Relaxed structures from a DFT study of the (023) twin boundary in C54 TiSi2

They can include metastable forms and reference structures, such as a clean host or a free molecule. Learned potentials proposed many of the starting structures, and made any amorphous part.

One form of the boundary (88 Si and 44 Ti atoms), relaxed in r2SCAN:
132
Lattice="4.7789 0 0 -2.3894 14.998 0 0 0 26.1064" pbc="T T T"
Si 2.907 5.01 0.017
Si 1.726 9.108 0.265
Ti -1.818 13.109 0.524
Si 4.126 2.103 0.629
Si 0.503 6.183 0.838
Ti -0.642 10.215 1.035
Si 0.587 14.174 1.333
Si 1.719 3.319 1.41
Ti 2.888 7.272 1.602
Si 1.768 11.304 1.887
Si 0.478 0.394 2.1
Ti -0.7 4.41 2.196
Si 0.501 8.373 2.358
Si -0.586 12.401 2.643
Ti 2.933 1.566 2.798
Si 1.659 5.475 2.944
Si 2.898 9.461 3.034
Si 0.539 2.591 3.479
Ti 1.786 13.502 3.609
Si -0.678 6.726 3.751
Ti 0.57 10.506 3.995
Si -0.547 14.752 4.026
Si 2.861 3.783 4.365
Ti 1.65 7.755 4.546
Ti 0.433 4.906 5.132
Si 2.963 10.124 5.239
Si -0.487 12.563 5.157
Si 3.994 1.577 5.255
Ti 1.639 1.955 5.728
Si 2.829 5.818 5.716
Si -1.937 14.545 5.878
Si 0.517 9.317 6.361
Ti 1.773 12.022 6.482
Si 2.964 8.056 6.749
Ti 0.501 14.727 7.01
Si 1.873 3.971 7.118
Si 0.74 6.707 7.225
Si -0.676 11.212 7.289
Ti 4.206 2.812 7.611
Si -1.878 13.775 8.091
Ti 3.197 5.788 8.236
Si 1.796 1.682 8.335
Si 1.922 9.742 8.261
Ti -0.52 8.626 8.814
Si 0.626 12.639 8.767
Si 0.662 4.646 9.038
Si 4.147 0.621 9.181
Si 1.848 7.511 9.549
Ti -1.77 11.584 9.521
Si 3.033 3.414 9.792
Ti -0.565 14.504 10.046
Si 0.598 10.466 10.211
Si -0.509 6.359 10.44
Ti 0.657 2.356 10.581
Si 1.829 13.417 10.832
Si 3.048 9.232 10.996
Ti 1.872 5.247 11.184
Si 3.04 1.302 11.381
Si -0.521 12.219 11.633
Ti 0.678 8.172 11.752
Si -0.535 4.163 11.925
Si 0.645 0.117 12.215
Ti 1.877 11.084 12.319
Si 3.057 7.074 12.509
Si 1.811 2.965 12.792
Ti 0.644 14.033 12.995
Si -0.518 9.988 13.07
Si 0.664 5.89 13.318
Ti 4.207 1.889 13.577
Si -1.737 12.895 13.682
Si 1.887 8.815 13.891
Ti 3.031 4.783 14.088
Si 1.803 0.824 14.386
Si 0.67 11.679 14.463
Ti -0.498 7.726 14.656
Si 0.621 3.694 14.94
Ti 3.089 10.588 15.249
Si 1.912 14.604 15.153
Si 1.889 6.625 15.411
Si 2.976 2.597 15.696
Ti -0.543 13.432 15.852
Si 0.731 9.523 15.997
Si -0.509 5.537 16.087
Si 1.851 12.407 16.532
Ti 0.604 1.496 16.662
Si 3.068 8.272 16.804
Ti 1.819 4.492 17.049
Si 2.936 0.246 17.079
Si -0.471 11.215 17.418
Ti 0.74 7.243 17.6
Si 2.877 2.435 18.21
Ti 1.956 10.092 18.185
Si -0.573 4.874 18.292
Si -1.605 13.421 18.308
Si -0.439 9.18 18.769
Ti 0.751 13.043 18.781
Si 4.327 0.453 18.932
Si 1.873 5.681 19.414
Ti 0.617 2.976 19.535
Si -0.574 6.942 19.802
Ti 1.888 0.271 20.064
Si 0.516 11.027 20.171
Si 3.065 3.786 20.343
Si 1.65 8.291 20.278
Ti -1.817 12.186 20.664
Si 4.268 1.224 21.145
Si 0.468 5.256 21.314
Ti -0.807 9.21 21.289
Si 0.593 13.316 21.388
Si 1.763 2.359 21.82
Ti 2.91 6.372 21.867
Si 1.727 10.352 22.091
Si -1.758 14.377 22.234
Ti 4.16 3.414 22.574
Si 0.541 7.487 22.603
Si -0.644 11.584 22.845
Ti 2.954 0.494 23.099
Si 1.792 4.532 23.264
Si 2.899 8.639 23.493
Ti 1.732 12.642 23.634
Si 0.56 1.581 23.885
Si -0.659 5.766 24.049
Ti 0.517 9.751 24.237
Si -0.65 13.696 24.435
Si 2.911 2.779 24.686
Ti 1.712 6.826 24.805
Si 2.924 10.835 24.978
Si 1.745 14.881 25.268
Ti 0.513 3.914 25.373
Si -0.668 7.924 25.562
Si 0.578 12.033 25.845
Ti 1.746 0.965 26.049

One form of the boundary (84 Si and 42 Ti atoms), relaxed in r2SCAN:
126
Lattice="4.7789 0 0 -2.3894 14.998 0 0 0 25.0497" pbc="T T T"
Ti 0.085 9.866 0.004
Si 1.259 13.947 0.181
Si 2.455 3.016 0.374
Ti -1.11 6.98 0.526
Si 2.49 10.99 0.774
Si 1.286 0.136 1.006
Ti 0.076 4.118 1.117
Si 1.276 8.056 1.323
Si 0.1 12.167 1.587
Ti 3.66 1.21 1.752
Si 2.438 5.23 1.855
Si -1.114 9.244 2.159
Ti 2.492 13.283 2.322
Si 1.264 2.31 2.506
Si 0.042 6.395 2.705
Ti 1.271 10.329 2.922
Si 0.124 14.355 3.078
Si 3.603 3.533 3.238
Ti 2.435 7.509 3.514
Si -1.125 11.437 3.65
Si 0.114 0.579 3.935
Ti 1.268 4.614 4.005
Si 0.063 8.566 4.34
Si 1.339 12.539 4.497
Ti 2.469 1.643 4.727
Si 3.687 5.765 4.859
Si -0.015 2.787 5.23
Si 2.462 9.895 5.176
Ti -1.093 13.687 5.187
Si 1.227 6.726 5.561
Ti 0.031 10.821 5.818
Si 1.406 14.576 5.898
Si 2.669 3.922 5.995
Ti -1.106 8.053 6.597
Ti 0.189 4.79 6.993
Si 1.249 2.023 7.061
Si 1.277 9.193 7.237
Si -0.094 12.833 7.274
Ti 2.264 11.695 7.666
Si 3.439 0.944 7.764
Si 1.369 6.974 7.874
Si 2.437 3.839 8.35
Ti -1.377 14.761 8.337
Si -0.218 10.654 8.541
Si 3.632 6.448 8.752
Ti -0.051 2.67 9.137
Si 1.122 13.651 9.138
Si 2.439 9.589 9.372
Si 2.269 1.582 9.816
Ti 1.153 5.466 9.779
Si -1.299 12.456 9.923
Ti -0.001 8.439 10.013
Si 3.56 4.492 10.438
Si 4.702 0.356 10.603
Ti 1.11 11.381 10.695
Si 2.376 7.423 10.807
Si 1.138 3.251 11.281
Ti -0.087 14.252 11.33
Si -1.238 10.303 11.478
Si -0.067 6.257 11.78
Ti 3.52 2.159 11.974
Si 2.311 13.172 12.087
Si 1.134 9.075 12.246
Ti 2.304 5.132 12.529
Si 1.13 1.051 12.706
Si -0.066 11.982 12.899
Ti 3.5 8.018 13.051
Si -0.1 4.008 13.299
Si 1.104 14.862 13.531
Ti 2.314 10.88 13.642
Si 1.114 6.942 13.848
Si 2.29 2.831 14.112
Ti -1.271 13.788 14.277
Si -0.048 9.768 14.38
Si 3.504 5.754 14.684
Ti -0.102 1.715 14.846
Si 1.125 12.688 15.031
Si 2.348 8.603 15.23
Ti 1.118 4.669 15.447
Si 2.265 0.643 15.603
Si -1.213 11.466 15.763
Ti -0.045 7.489 16.038
Si 3.515 3.561 16.175
Ti 1.122 10.384 16.53
Si 2.275 14.419 16.46
Si 2.326 6.432 16.865
Si 1.051 2.459 17.022
Ti -0.079 13.355 17.251
Si -1.298 9.233 17.384
Ti 3.482 1.311 17.712
Si -0.072 5.103 17.701
Si 2.404 12.211 17.755
Si 1.162 8.272 18.086
Ti 2.359 4.177 18.343
Si 0.983 0.422 18.423
Si -0.28 11.076 18.52
Ti 3.496 6.945 19.122
Ti 2.201 10.208 19.518
Si 1.14 12.975 19.585
Si 2.484 2.165 19.798
Si 1.112 5.805 19.762
Ti 0.126 3.303 20.191
Si -1.05 14.054 20.289
Si 1.021 8.024 20.399
Ti 3.766 0.237 20.862
Si -0.047 11.159 20.875
Si 2.608 4.344 21.066
Si -1.243 8.55 21.277
Si 1.268 1.347 21.663
Ti 2.441 12.328 21.661
Si -0.049 5.409 21.897
Ti 1.236 9.532 22.304
Si 0.121 13.416 22.341
Si 3.688 2.542 22.448
Ti 2.391 6.559 22.538
Si -1.171 10.506 22.963
Si -2.312 14.642 23.128
Ti 1.28 3.617 23.219
Si 0.013 7.575 23.332
Si 1.251 11.747 23.806
Ti 2.476 0.746 23.855
Si 3.627 4.695 24.003
Si 2.457 8.741 24.305
Ti -1.131 12.839 24.499
Si 0.079 1.826 24.612
Si 1.256 5.923 24.77

One form of the boundary (84 Si and 42 Ti atoms), relaxed in r2SCAN:
126
Lattice="4.7789 0 0 -2.3894 14.998 0 0 0 25.0499" pbc="T T T"
Si 3.684 4.668 0.118
Ti 0.076 8.71 0.284
Si -1.146 12.729 0.386
Si 2.47 1.745 0.691
Ti 1.297 5.785 0.853
Si 2.459 9.809 1.038
Si 1.237 13.894 1.236
Ti 0.077 2.83 1.454
Si -1.07 6.856 1.61
Si 0.019 11.032 1.77
Ti 1.24 0.01 2.045
Si 2.459 3.938 2.182
Si 1.309 8.078 2.467
Ti 2.463 12.113 2.537
Si 3.647 1.067 2.872
Si 0.144 5.04 3.028
Ti -1.116 9.142 3.258
Si 0.103 13.264 3.391
Si 1.267 2.396 3.707
Ti 2.492 6.189 3.719
Si 1.18 10.286 3.761
Si 2.422 14.225 4.093
Ti 3.615 3.322 4.349
Si 0.212 7.077 4.429
Si -0.915 11.421 4.526
Ti 2.478 0.554 5.129
Ti 1.384 12.289 5.525
Si 2.444 9.522 5.592
Si 0.082 1.694 5.768
Si 3.49 5.334 5.805
Ti 1.069 4.195 6.198
Si -0.145 8.443 6.296
Si -2.216 14.473 6.406
Ti 2.207 7.262 6.869
Si -1.147 11.338 6.881
Si 3.366 3.155 7.072
Si 0.048 13.947 7.284
Si -0.073 6.152 7.669
Ti 1.143 10.169 7.668
Si 1.244 2.089 7.904
Si -1.315 9.081 8.348
Ti 2.348 12.965 8.311
Ti 3.583 0.94 8.545
Si 2.285 4.957 8.455
Si -0.024 11.99 8.97
Si 1.118 7.855 9.135
Ti -0.085 3.882 9.226
Si -1.208 14.922 9.339
Si 2.333 10.749 9.813
Ti 3.498 6.753 9.862
Si 2.346 2.804 10.01
Si 1.128 13.756 10.312
Ti -0.064 9.658 10.506
Si 1.116 5.673 10.618
Si -0.061 1.576 10.777
Ti -1.28 12.631 11.061
Si 2.325 8.55 11.238
Si 3.518 4.483 11.43
Ti 2.305 0.519 11.582
Si 1.094 11.507 11.831
Si -0.091 7.362 12.062
Ti 1.119 3.381 12.174
Si 2.309 14.441 12.379
Si -1.294 10.33 12.643
Ti 2.313 6.288 12.809
Si 3.536 2.269 12.911
Si -0.081 13.253 13.216
Ti 1.092 9.213 13.378
Si -0.069 5.189 13.563
Si 1.153 1.104 13.761
Ti 2.313 12.168 13.979
Si 3.46 8.142 14.135
Si 2.371 3.966 14.294
Ti 1.15 14.988 14.57
Si -0.069 11.06 14.707
Si 1.081 6.92 14.992
Ti -0.073 2.885 15.061
Si -1.258 13.931 15.397
Si 2.246 9.958 15.553
Ti 3.505 5.856 15.783
Si 2.286 1.734 15.916
Ti -0.102 8.809 16.244
Si 1.122 12.602 16.232
Si 1.21 4.712 16.286
Si -0.032 0.773 16.618
Ti -1.226 11.676 16.874
Si 2.178 7.921 16.954
Si 3.304 3.577 17.051
Ti -0.088 14.444 17.654
Ti 1.006 2.709 18.05
Si -0.055 5.476 18.117
Si -1.1 9.664 18.33
Si 2.307 13.304 18.293
Ti 1.321 10.803 18.723
Si 2.535 6.555 18.821
Si 4.605 0.525 18.931
Si 3.537 3.66 19.406
Ti 0.182 7.736 19.393
Si -0.977 11.843 19.597
Si 2.341 1.051 19.809
Ti 1.246 4.829 20.193
Si 2.463 8.846 20.194
Si 1.146 12.909 20.429
Ti 0.042 2.033 20.836
Si 3.705 5.917 20.873
Si 0.104 10.041 20.979
Ti -1.193 14.058 21.07
Si 2.413 3.008 21.495
Si 1.272 7.143 21.66
Ti 2.475 11.116 21.751
Si 3.597 0.076 21.864
Si 0.057 4.249 22.338
Ti -1.108 8.245 22.387
Si 0.043 12.194 22.535
Si 1.262 1.242 22.837
Ti 2.454 5.34 23.031
Si 1.273 9.325 23.143
Si 2.45 13.422 23.302
Ti 3.669 2.367 23.586
Si 0.064 6.448 23.763
Si -1.129 10.515 23.955
Ti 0.085 14.479 24.107
Si 1.295 3.491 24.355
Si 2.481 7.636 24.587
Ti 1.271 11.617 24.698
Si 0.081 0.557 24.904

One form of the boundary (88 Si and 44 Ti atoms), relaxed in r2SCAN:
132
Lattice="4.7789 0 0 -2.3894 14.998 0 0 0 26.1575" pbc="T T T"
Si 1.62 4.537 0.161
Ti 0.427 8.528 0.284
Si 1.615 12.548 0.426
Si 2.8 1.627 0.731
Ti -0.767 5.641 0.892
Si 2.811 9.647 0.998
Si -0.796 13.718 1.265
Ti 0.422 2.712 1.51
Si 1.656 6.743 1.651
Si 0.43 10.84 1.797
Ti 1.597 14.795 2.049
Si 2.83 3.811 2.251
Si -0.818 7.946 2.454
Ti 2.795 11.91 2.589
Si 1.604 0.881 2.826
Si 0.457 5.032 3.033
Ti 1.651 9.084 3.191
Si 0.37 12.974 3.364
Si 4.009 1.961 3.677
Ti 2.805 6.096 3.922
Si -0.723 10.081 3.871
Si -1.986 14.163 4.192
Si 0.527 7.243 4.376
Ti 1.65 3.196 4.456
Si 1.574 11.286 4.742
Si 4.026 4.015 4.823
Ti 2.756 0.209 5.012
Ti -0.836 12.316 5.538
Si 2.757 9.158 5.684
Si 0.462 1.34 5.839
Si 0.974 5.232 6.021
Ti 0.4 9.477 6.162
Si 1.536 13.257 6.193
Si -0.694 7.111 6.306
Ti 3.166 4.665 7.014
Si -0.946 14.459 7.171
Si 3.653 0.373 7.517
Si 0.897 3.219 7.464
Ti 1.814 7.291 7.482
Si 0.666 11.489 7.564
Ti 3.066 10.339 8.086
Si 3.016 2.405 8.481
Si -0.544 6.313 8.555
Ti 2.095 13.21 8.713
Si 0.675 9.211 8.801
Ti 0.767 1.083 9.23
Si 1.919 5.111 9.156
Si 3.068 8.132 9.646
Si -0.438 12.098 9.552
Ti -0.399 4.022 9.819
Si 0.815 14.941 10.076
Si 1.941 10.902 10.278
Ti 0.775 6.977 10.482
Si 1.956 2.913 10.609
Si -1.581 13.849 10.876
Ti -0.431 9.852 11.054
Si 3.162 5.835 11.195
Si 4.359 1.737 11.368
Ti 0.795 12.736 11.66
Si 1.958 8.768 11.821
Si 0.784 4.654 12.01
Ti 1.988 0.655 12.184
Si -1.613 11.659 12.405
Si -0.44 7.569 12.612
Ti 3.176 3.533 12.744
Si 1.991 14.561 12.966
Si 0.77 10.461 13.24
Ti 1.962 6.47 13.363
Si 0.775 2.45 13.504
Si -0.411 13.371 13.809
Ti 3.157 9.357 13.971
Si -0.421 5.351 14.077
Si 3.186 1.28 14.344
Ti 1.967 12.286 14.589
Si 0.733 8.255 14.73
Si 1.959 4.158 14.876
Ti 0.793 0.203 15.128
Si -0.441 11.187 15.33
Si 3.207 7.052 15.533
Ti -0.406 3.088 15.668
Si 0.786 14.117 15.905
Si 1.932 9.966 16.111
Ti 0.738 5.914 16.269
Si 2.02 2.024 16.442
Si -1.62 13.037 16.755
Si 3.113 4.917 16.95
Ti -0.415 8.902 17
Si 4.376 0.835 17.27
Si 1.862 7.755 17.454
Ti 0.739 11.802 17.534
Si 0.816 3.712 17.821
Si -1.637 10.983 17.901
Ti -0.367 14.789 18.091
Ti 3.225 2.682 18.616
Si -0.368 5.84 18.762
Si 1.927 13.658 18.918
Si 1.415 9.766 19.1
Ti 1.99 5.521 19.241
Si 0.854 1.741 19.271
Si 3.083 7.887 19.384
Ti -0.777 10.333 20.093
Si 3.335 0.539 20.249
Si 1.492 11.779 20.543
Si 1.724 3.509 20.643
Ti 0.576 7.707 20.561
Si -1.264 14.625 20.595
Ti -0.676 4.659 21.164
Si 2.933 8.685 21.634
Si -0.626 12.593 21.56
Ti 0.294 1.788 21.791
Si 1.715 5.787 21.879
Si 0.47 9.887 22.234
Ti 1.623 13.915 22.309
Si 2.827 2.9 22.631
Si -0.678 6.866 22.725
Ti 2.789 10.976 22.898
Si 1.574 0.057 23.155
Si 0.449 4.096 23.357
Ti 1.615 8.021 23.561
Si 0.433 12.085 23.688
Si 3.971 1.15 23.954
Ti 2.821 5.146 24.132
Si -0.773 9.163 24.274
Si -1.97 13.261 24.447
Ti 1.595 2.262 24.738
Si 0.431 6.23 24.899
Si 1.606 10.344 25.089
Ti 0.401 14.343 25.263
Si 4.003 3.339 25.483
Si 2.829 7.429 25.69
Ti -0.787 11.465 25.823
Si 0.399 0.437 26.045

The cleaved cell (84 Si and 42 Ti atoms), relaxed in r2SCAN:
126
Lattice="4.7789 0 0 -2.3894 14.998 0 0 0 38.0497" pbc="T T F"
Si 0.048 12.993 6.477
Si 3.038 1.235 7.027
Ti 2.339 12.08 7.236
Si 2.383 3.577 7.608
Si 3.619 5.644 7.725
Si -0.123 11.015 7.944
Ti -1.365 14.737 7.861
Si 2.246 7.609 8.073
Ti -0.058 2.614 8.396
Si 2.511 9.847 8.596
Si 1.031 13.722 8.6
Ti 1.15 5.449 8.95
Si 2.281 1.464 9.278
Ti -0.087 8.417 9.398
Si -1.294 12.516 9.451
Si 3.533 4.383 9.762
Si 4.677 0.387 10.016
Ti 1.112 11.399 10.133
Si 2.282 7.263 10.395
Si 1.128 3.249 10.563
Ti -0.097 14.274 10.801
Si -1.262 10.231 10.852
Si -0.085 6.185 11.066
Ti 3.504 2.17 11.367
Si 2.285 13.179 11.532
Si 1.12 9.072 11.586
Ti 2.313 5.069 11.875
Si 1.097 1.064 12.132
Si -0.09 11.962 12.313
Ti -1.268 7.987 12.421
Si -0.073 3.99 12.67
Ti 2.302 10.849 13.024
Si 1.098 14.878 12.965
Si 1.098 6.882 13.193
Si 2.292 2.813 13.509
Ti -1.277 13.786 13.689
Si -0.057 9.74 13.756
Si 3.499 5.712 14.043
Ti -0.106 1.713 14.262
Si 1.121 12.667 14.434
Si 2.337 8.557 14.59
Ti 1.114 4.648 14.827
Si 2.26 0.642 15.021
Si -1.214 11.441 15.146
Ti -0.048 7.455 15.398
Si 3.507 3.551 15.572
Ti 1.121 10.348 15.907
Si 2.271 14.405 15.875
Si 2.328 6.405 16.233
Si 1.04 2.459 16.431
Si -1.307 9.193 16.748
Ti -0.079 13.335 16.675
Ti 3.48 1.308 17.116
Si -0.073 5.1 17.072
Si 2.406 12.171 17.142
Si 1.149 8.231 17.459
Ti 2.361 4.161 17.733
Si 0.977 0.419 17.836
Si -0.287 11.026 17.906
Ti 3.482 6.921 18.494
Ti 2.196 10.15 18.891
Si 1.139 12.919 18.978
Si 2.468 2.149 19.191
Si 1.098 5.761 19.157
Ti 0.114 3.259 19.576
Si -1.071 13.995 19.653
Si 1.011 7.981 19.774
Ti 3.756 0.204 20.221
Si -0.039 11.107 20.262
Si 2.609 4.313 20.458
Si -1.249 8.488 20.667
Si 1.258 1.303 21.045
Ti 2.441 12.278 21.039
Si -0.053 5.354 21.296
Ti 1.233 9.475 21.69
Si 0.115 13.38 21.702
Si 3.679 2.495 21.83
Ti 2.391 6.499 21.937
Si -1.176 10.45 22.332
Si 2.451 14.607 22.496
Ti 1.276 3.571 22.617
Si 0.017 7.512 22.735
Ti 2.459 0.705 23.236
Si 1.241 11.707 23.173
Si 3.626 4.642 23.407
Si 2.473 8.692 23.691
Ti -1.141 12.797 23.85
Si 0.065 1.785 23.999
Si 1.265 5.862 24.19
Ti 0.089 9.824 24.42
Si 1.242 13.894 24.598
Si 2.439 2.978 24.829
Ti 3.67 6.913 24.991
Si 2.487 10.961 25.187
Si 1.268 0.075 25.42
Ti 0.071 4.055 25.576
Si 1.286 8.04 25.758
Si 0.066 12.132 25.99
Ti 3.648 1.168 26.184
Si 2.451 5.129 26.366
Si -1.108 9.219 26.551
Ti 2.471 13.24 26.741
Si 1.243 2.278 26.982
Si 0.159 6.302 27.121
Ti 1.288 10.367 27.357
Si 0.096 14.299 27.492
Si 3.632 3.391 27.71
Ti 2.5 7.458 27.895
Si -1.119 11.509 28.173
Si 0.08 0.502 28.313
Si 0.086 8.542 28.627
Ti 1.334 4.546 28.653
Si 1.283 12.644 28.955
Ti 2.467 1.513 29.053
Si 3.796 5.717 29.176
Si 2.516 9.763 29.516
Ti -1.078 13.798 29.66
Si 3.966 3.221 30.118
Si 1.292 6.994 30.096
Ti 0.142 10.72 30.176
Si 1.445 14.74 30.378
Ti -1.082 7.919 30.805
Si 1.444 2.944 30.897
Si 2.611 5.111 31.199
Ti 0.231 5.134 31.398
Si 1.43 8.952 31.572

The cleaved cell (84 Si and 42 Ti atoms), relaxed in r2SCAN:
126
Lattice="4.7789 0 0 -2.3894 14.998 0 0 0 38.0497" pbc="T T F"
Si -0.257 12.49 6.423
Si 1.151 14.349 6.555
Si 2.693 1.606 7.003
Ti 2.233 11.995 7.337
Si 2.322 3.816 7.771
Si 3.609 5.811 7.847
Ti -1.253 14.643 7.846
Si -0.112 10.782 8.112
Si 2.17 7.67 8.154
Ti -0.093 2.703 8.401
Si 2.427 9.854 8.749
Si 1.141 13.678 8.831
Ti 1.095 5.562 9.097
Si 2.259 1.514 9.314
Ti -0.129 8.429 9.506
Si -1.254 12.498 9.5
Si 3.508 4.451 9.85
Si -0.075 0.465 9.998
Ti 1.117 11.435 10.255
Si 2.26 7.319 10.503
Si 1.096 3.292 10.607
Ti -0.105 14.326 10.847
Si -1.27 10.264 10.96
Si -0.122 6.222 11.205
Ti 3.485 2.207 11.415
Si 2.298 13.23 11.596
Si 1.094 9.11 11.703
Ti 2.278 5.11 11.966
Si 1.08 1.11 12.182
Si -0.104 12.021 12.401
Ti 3.485 8.035 12.529
Si -0.107 4.028 12.741
Si 1.085 14.917 13.014
Ti 2.284 10.903 13.112
Si 1.081 6.934 13.293
Si 2.269 2.851 13.571
Si -0.077 9.792 13.85
Ti -1.292 13.836 13.76
Si 3.472 5.754 14.134
Ti -0.125 1.749 14.317
Si 1.105 12.72 14.517
Si 2.314 8.611 14.689
Ti 1.089 4.686 14.905
Si 2.246 0.684 15.084
Si -1.234 11.493 15.233
Ti -0.073 7.498 15.492
Si 3.482 3.585 15.637
Si 2.253 14.457 15.944
Ti 1.099 10.4 15.998
Si 2.302 6.443 16.321
Si 1.025 2.489 16.482
Ti -0.1 13.386 16.747
Si -1.323 9.244 16.84
Ti 3.455 1.352 17.188
Si -0.1 5.122 17.159
Si 2.384 12.228 17.224
Si 1.133 8.279 17.547
Ti 2.334 4.193 17.805
Si 0.953 0.465 17.912
Si -0.309 11.082 17.991
Ti 3.469 6.959 18.583
Ti 2.172 10.208 18.975
Si 1.119 12.974 19.058
Si 1.081 5.813 19.226
Si 2.451 2.192 19.272
Ti 0.094 3.311 19.654
Si -1.092 14.045 19.735
Si 0.995 8.031 19.861
Ti 3.734 0.252 20.308
Si -0.061 11.164 20.347
Si 2.583 4.361 20.533
Si -1.264 8.547 20.748
Si 1.233 1.351 21.123
Ti 2.415 12.332 21.124
Si -0.074 5.415 21.362
Ti 1.215 9.533 21.771
Si 0.09 13.428 21.788
Si 3.656 2.544 21.904
Ti 2.371 6.558 22.008
Si -1.196 10.508 22.423
Si 2.427 14.649 22.578
Ti 1.252 3.624 22.683
Si -0.003 7.575 22.812
Ti 2.439 0.753 23.311
Si 1.218 11.76 23.262
Si 3.603 4.707 23.474
Si 2.441 8.749 23.779
Ti -1.168 12.851 23.941
Si 0.046 1.838 24.072
Si 1.248 5.92 24.257
Ti 0.066 9.878 24.513
Si 1.22 13.952 24.688
Si 2.424 3.018 24.886
Ti 3.656 6.978 25.06
Si 2.465 11.011 25.282
Si 1.24 0.128 25.503
Ti 0.05 4.11 25.622
Si 1.261 8.078 25.855
Si 0.035 12.196 26.083
Ti 3.618 1.214 26.253
Si 2.437 5.202 26.402
Si -1.121 9.266 26.656
Ti 2.431 13.303 26.842
Si 1.235 2.32 27.006
Si 0.084 6.348 27.214
Ti 1.253 10.419 27.441
Si 0.045 14.418 27.624
Si 3.644 3.473 27.782
Ti 2.507 7.479 27.992
Si -1.152 11.545 28.25
Si 0.009 0.635 28.481
Ti 1.328 4.611 28.613
Si 0.129 8.531 28.725
Si 1.197 12.686 29.024
Ti 2.369 1.712 29.193
Si 3.751 5.754 29.393
Si 2.504 9.787 29.557
Ti -1.191 13.818 29.742
Si -0.109 2.724 29.854
Si 1.342 6.931 30.217
Ti 0.123 10.72 30.255
Si 1.281 14.741 30.448
Si 2.814 4.061 30.827
Ti -1.014 8.074 30.882
Ti 0.446 4.793 31.236
Si 1.497 8.981 31.627
